Relaxed structures: P4/nmm LaOF(001) on F-43m AlSb(100)

5 cells of LaOF(001) on 4 of AlSb(100), with [120] along [01-1]; the film is strained by −3.9% and −3.9% in the plane and +3.4% along its normal. The learned potential PET-MAD placed the film on the substrate, for up to three pairs of terminations. DFT then relaxed up to 6 Å on each side of the interface, with the rest of the substrate held and the rest of the film rigid, and the same atoms of each slab alone.

The strained slab of P4/nmm LaOF(001) alone (40 F, 40 La and 40 O atoms), relaxed in r2SCAN+rVV10:
120
Lattice="0 8.7189 0 -8.7189 0 0 0 0 38.4" pbc="T T F"
F -2.673 4.452 7.644
F -6.931 4.88 7.622
F -4.001 8.674 7.6
F -8.418 1.556 7.76
F -1.149 7.306 7.949
La -3.726 6.46 8.746
La -2.08 1.059 8.763
La -5.738 2.985 8.782
La -0.437 4.698 8.769
La -7.505 8.159 8.81
O -3.905 2.037 9.949
O -6.523 1.178 10.022
O -1.274 2.9 10.038
O -4.761 4.661 9.992
O -5.62 7.287 9.959
O -7.378 3.778 10.139
O -8.23 6.39 10.111
O -0.391 0.275 10.196
O -2.134 5.535 10.178
O -2.977 8.146 10.171
La -4.767 0.305 11.326
La -3.027 3.751 11.336
La -8.257 2.055 11.414
La -6.463 5.553 11.359
La -1.259 7.248 11.477
F -0.392 0.291 13.069
F -6.495 1.162 13.07
F -3.879 2.035 13.069
F -1.264 2.906 13.07
F -7.367 3.779 13.069
F -4.751 4.65 13.07
F -2.136 5.522 13.069
F -8.239 6.394 13.07
F -5.623 7.266 13.069
F -3.007 8.137 13.07
La -2.135 1.162 14.755
La -5.623 2.906 14.755
La -0.392 4.65 14.755
La -3.879 6.394 14.755
La -7.367 8.137 14.755
O -0.391 0.29 16.068
O -6.495 1.163 16.065
O -3.879 2.034 16.068
O -1.263 2.906 16.065
O -7.366 3.777 16.068
O -4.751 4.65 16.065
O -2.135 5.521 16.068
O -8.239 6.394 16.065
O -5.623 7.265 16.068
O -3.007 8.138 16.065
La -4.751 0.29 17.377
La -8.239 2.034 17.377
La -3.007 3.778 17.377
La -6.495 5.522 17.377
La -1.264 7.266 17.377
F -0.392 0.291 19.063
F -6.495 1.162 19.063
F -3.879 2.035 19.063
F -1.264 2.906 19.063
F -7.367 3.779 19.063
F -4.751 4.65 19.063
F -2.136 5.522 19.063
F -8.239 6.394 19.063
F -5.623 7.266 19.063
F -3.007 8.137 19.063
La -2.135 1.162 20.749
La -5.623 2.906 20.749
La -0.392 4.65 20.749
La -3.879 6.394 20.749
La -7.367 8.137 20.749
O -0.391 0.29 22.061
O -6.495 1.163 22.059
O -3.879 2.034 22.061
O -1.263 2.906 22.059
O -7.366 3.777 22.061
O -4.751 4.65 22.059
O -2.135 5.521 22.061
O -8.239 6.394 22.059
O -5.623 7.265 22.061
O -3.007 8.138 22.059
La -4.751 0.29 23.371
La -8.239 2.034 23.371
La -3.007 3.778 23.371
La -6.495 5.522 23.371
La -1.264 7.266 23.371
F -0.392 0.291 25.056
F -6.495 1.162 25.057
F -3.879 2.035 25.056
F -1.264 2.906 25.057
F -7.367 3.779 25.056
F -4.751 4.65 25.057
F -2.136 5.522 25.056
F -8.239 6.394 25.057
F -5.623 7.266 25.056
F -3.007 8.137 25.057
La -2.136 1.162 26.754
La -5.624 2.906 26.754
La -0.393 4.649 26.754
La -3.88 6.393 26.754
La -7.368 8.137 26.754
O -0.395 0.286 27.968
O -3.882 2.029 27.968
O -7.37 3.773 27.968
O -2.138 5.517 27.968
O -5.626 7.261 27.968
O -6.498 1.16 28.16
O -1.267 2.903 28.16
O -4.754 4.647 28.16
O -8.242 6.391 28.16
O -3.01 8.135 28.16
La -4.753 0.29 29.396
La -8.24 2.034 29.396
La -3.009 3.778 29.396
La -6.496 5.522 29.396
La -1.265 7.266 29.396
F -0.422 0.301 30.799
F -3.91 2.045 30.799
F -7.397 3.788 30.799
F -2.166 5.532 30.799
F -5.654 7.276 30.799

The interface (32 Al, 40 F, 40 La, 40 O and 32 Sb atoms), relaxed in r2SCAN+rVV10:
184
Lattice="0 8.7189 0 -8.7189 0 0 0 0 64" pbc="T T F"
Sb -2.275 0.003 7.417
Sb -6.635 4.363 7.417
Al -2.163 1.557 9.425
Al -6.527 2.814 9.431
Al -6.522 5.917 9.425
Al -2.167 7.173 9.431
Sb -8.706 2.181 10.826
Sb -4.342 2.196 10.82
Sb -4.346 6.54 10.826
Sb -8.702 6.556 10.82
Al -8.699 0.006 12.383
Al -4.381 0.01 12.371
Al -4.339 4.366 12.383
Al -0.022 4.369 12.371
Sb -6.539 0 13.911
Sb -2.18 0 13.911
Sb -6.539 4.359 13.911
Sb -2.18 4.359 13.911
Al -6.539 2.18 15.452
Al -2.18 2.18 15.452
Al -6.539 6.539 15.452
Al -2.18 6.539 15.452
Sb -4.359 2.18 16.994
Sb 0 2.18 16.994
Sb -4.359 6.539 16.994
Sb 0 6.539 16.994
Al -4.359 0 18.535
Al 0 0 18.535
Al -4.359 4.359 18.535
Al 0 4.359 18.535
Sb -6.539 0 20.076
Sb -2.18 0 20.076
Sb -6.539 4.359 20.076
Sb -2.18 4.359 20.076
Al -6.539 2.18 21.618
Al -2.18 2.18 21.618
Al -6.539 6.539 21.618
Al -2.18 6.539 21.618
Sb -4.359 2.18 23.159
Sb 0 2.18 23.159
Sb -4.359 6.539 23.159
Sb 0 6.539 23.159
Al -4.359 0 24.7
Al 0 0 24.7
Al -4.359 4.359 24.7
Al 0 4.359 24.7
Sb -6.539 0 26.241
Sb -2.18 0 26.241
Sb -6.539 4.359 26.241
Sb -2.18 4.359 26.241
Al -6.616 6.535 27.72
Al -2.054 6.539 27.735
Al -6.656 2.187 27.827
Al -2.026 2.18 27.847
Sb -4.338 6.44 29.029
Sb -4.347 2.261 29.166
Sb -8.683 6.53 29.416
Sb -8.681 2.231 29.683
Al -4.601 8.665 30.313
Al -4.683 4.412 30.699
Al -8.176 8.593 31.046
Al -0.464 4.574 31.194
F -6.14 4.411 31.574
Sb -2.842 4.7 32.382
Sb -5.837 8.256 32.441
F -0.494 8.294 32.413
F -8.376 5.015 32.7
F -7.449 2.719 33.806
F -1.914 1.256 33.922
La -6.295 5.404 34.458
La -8.058 0.43 34.642
La -4.408 2.009 34.59
La -2.685 7.335 34.562
La -0.924 3.615 34.676
O -4.49 6.38 35.698
O -7.132 7.227 35.717
O -5.321 3.772 35.785
O -1.834 5.529 35.809
O -3.647 0.26 35.901
O -6.199 1.146 35.908
O -7.926 4.639 35.918
O -1.014 8.114 35.936
O -2.757 2.904 35.992
O -0.12 2.005 36.138
La -3.602 4.687 37.128
La -5.397 8.074 37.11
La -7.033 2.897 37.23
La -0.108 6.374 37.17
La -1.91 1.132 37.277
F -3.61 0.273 38.877
F -6.225 1.145 38.878
F -0.122 2.017 38.877
F -2.738 2.889 38.878
F -5.354 3.761 38.877
F -7.969 4.633 38.878
F -1.866 5.505 38.877
F -4.481 6.376 38.878
F -7.098 7.248 38.877
F -0.994 8.12 38.878
La -7.969 0.273 40.563
La -4.481 2.017 40.563
La -0.994 3.761 40.563
La -6.225 5.505 40.563
La -2.738 7.248 40.563
O -3.609 0.273 41.876
O -6.225 1.145 41.873
O -0.121 2.017 41.876
O -2.738 2.889 41.873
O -5.353 3.76 41.876
O -7.969 4.633 41.873
O -1.865 5.504 41.876
O -4.482 6.376 41.873
O -7.097 7.248 41.876
O -0.994 8.12 41.873
La -1.866 1.145 43.185
La -7.097 2.889 43.185
La -3.61 4.633 43.185
La -0.122 6.377 43.185
La -5.353 8.12 43.185
F -3.61 0.273 44.871
F -6.225 1.145 44.871
F -0.122 2.017 44.871
F -2.738 2.889 44.871
F -5.354 3.761 44.871
F -7.969 4.633 44.871
F -1.866 5.505 44.871
F -4.481 6.376 44.871
F -7.098 7.248 44.871
F -0.994 8.12 44.871
La -7.969 0.273 46.556
La -4.481 2.017 46.556
La -0.994 3.761 46.556
La -6.225 5.505 46.556
La -2.738 7.248 46.556
O -3.609 0.273 47.869
O -6.225 1.145 47.867
O -0.121 2.017 47.869
O -2.738 2.889 47.867
O -5.353 3.76 47.869
O -7.969 4.633 47.867
O -1.865 5.504 47.869
O -4.482 6.376 47.867
O -7.097 7.248 47.869
O -0.994 8.12 47.867
La -1.866 1.145 49.178
La -7.097 2.889 49.178
La -3.61 4.633 49.178
La -0.122 6.377 49.178
La -5.353 8.12 49.178
F -3.61 0.273 50.864
F -6.225 1.145 50.865
F -0.122 2.017 50.864
F -2.738 2.889 50.865
F -5.354 3.761 50.864
F -7.969 4.633 50.865
F -1.866 5.505 50.864
F -4.481 6.376 50.865
F -7.098 7.248 50.864
F -0.994 8.12 50.865
La -7.969 0.274 52.562
La -4.481 2.018 52.562
La -0.994 3.762 52.562
La -6.225 5.506 52.562
La -2.737 7.249 52.562
O -3.605 0.276 53.775
O -0.117 2.02 53.775
O -5.348 3.764 53.775
O -1.861 5.507 53.775
O -7.092 7.251 53.775
O -6.222 1.148 53.968
O -2.735 2.892 53.968
O -7.966 4.636 53.968
O -4.479 6.379 53.968
O -0.991 8.123 53.968
La -1.866 1.147 55.204
La -7.097 2.89 55.204
La -3.61 4.634 55.204
La -0.122 6.378 55.204
La -5.353 8.122 55.204
F -3.62 0.304 56.607
F -0.133 2.048 56.607
F -5.364 3.791 56.607
F -1.876 5.535 56.607
F -7.108 7.279 56.607
